Relaxed surfaces of Ti5SiSb2 (I4/mcm)

Miller indices refer to the conventional cell with roughly a = 10.3 Å, c = 5.1 Å. A slab's termination, or an adsorbate's site, needn't be the most stable one. Unless it was free, the lattice is the bulk crystal's, which may come from another functional.

A (100) slab (8 Sb, 4 Si and 20 Ti atoms), relaxed in RPBE:
32
Lattice="5.1615 0 0 0 10.5256 0 0 0 24.3519" pbc="T T F"
Ti 0 0.663 7.662
Sb 0 3.4 7.694
Sb 2.581 7.126 7.694
Ti 2.581 9.863 7.662
Ti 2.581 2.066 8.707
Ti 0 8.459 8.707
Ti 1.29 5.263 9.388
Ti 3.871 5.263 9.388
Si 1.29 0 9.757
Si 3.871 0 9.757
Ti 0 2.209 10.385
Ti 2.581 8.317 10.385
Sb 2.581 3.541 11.156
Sb 0 6.985 11.156
Ti 2.581 0.803 11.906
Ti 0 9.723 11.906
Ti 0 4.46 12.446
Ti 2.581 6.065 12.446
Sb 0 1.722 13.196
Sb 2.581 8.804 13.196
Ti 2.581 3.054 13.967
Ti 0 7.472 13.967
Si 1.29 5.263 14.595
Si 3.871 5.263 14.595
Ti 1.29 0 14.964
Ti 3.871 0 14.964
Ti 0 3.197 15.645
Ti 2.581 7.329 15.645
Sb 2.581 1.863 16.658
Ti 2.581 4.6 16.69
Ti 0 5.925 16.69
Sb 0 8.662 16.658

A (100) slab with O added as an adsorbate (1 O, 8 Sb, 4 Si and 20 Ti atoms), relaxed in RPBE with the first 20 atoms held:
33
Lattice="5.1615 0 0 0 10.5256 0 0 0 24.3519" pbc="T T F"
Ti 0 0.663 6.412
Sb 0 3.4 6.444
Sb 2.581 7.126 6.444
Ti 2.581 9.863 6.412
Ti 2.581 2.066 7.457
Ti 0 8.459 7.457
Ti 1.29 5.263 8.138
Ti 3.871 5.263 8.138
Si 1.29 0 8.507
Si 3.871 0 8.507
Ti 0 2.209 9.135
Ti 2.581 8.317 9.135
Sb 2.581 3.541 9.906
Sb 0 6.985 9.906
Ti 2.581 0.803 10.656
Ti 0 9.723 10.656
Ti 0 4.46 11.196
Ti 2.581 6.065 11.196
Sb 0 1.722 11.946
Sb 2.581 8.804 11.946
Ti 2.605 3.046 12.696
Ti 0.012 7.481 12.742
Si 1.293 5.232 13.308
Si 3.855 5.281 13.365
Ti 3.823 0.06 13.657
Ti 1.241 10.473 13.739
Ti 5.152 3.185 14.376
Ti 2.482 7.303 14.472
Sb 2.529 1.871 15.388
Ti 0.088 6.024 15.429
Sb 4.906 8.75 15.409
Ti 2.6 4.614 15.488
O 1.822 6.136 16.248

A (100) slab with O added as an adsorbate (1 O, 8 Sb, 4 Si and 20 Ti atoms), relaxed in RPBE with the first 20 atoms held:
33
Lattice="5.1615 0 0 0 10.5256 0 0 0 24.3519" pbc="T T F"
Ti 0 0.663 6.412
Sb 0 3.4 6.444
Sb 2.581 7.126 6.444
Ti 2.581 9.863 6.412
Ti 2.581 2.066 7.457
Ti 0 8.459 7.457
Ti 1.29 5.263 8.138
Ti 3.871 5.263 8.138
Si 1.29 0 8.507
Si 3.871 0 8.507
Ti 0 2.209 9.135
Ti 2.581 8.317 9.135
Sb 2.581 3.541 9.906
Sb 0 6.985 9.906
Ti 2.581 0.803 10.656
Ti 0 9.723 10.656
Ti 0 4.46 11.196
Ti 2.581 6.065 11.196
Sb 0 1.722 11.946
Sb 2.581 8.804 11.946
Ti 2.594 3.062 12.695
Ti 5.148 7.463 12.695
Si 1.29 5.263 13.369
Si 3.871 5.263 13.423
Ti 1.29 0 13.73
Ti 3.871 0 13.666
Ti 0.023 3.15 14.363
Ti 2.558 7.376 14.363
Sb 2.653 1.862 15.368
Sb 5.089 8.664 15.368
Ti 2.522 4.6 15.575
Ti 0.059 5.926 15.575
O 1.29 5.263 16.782
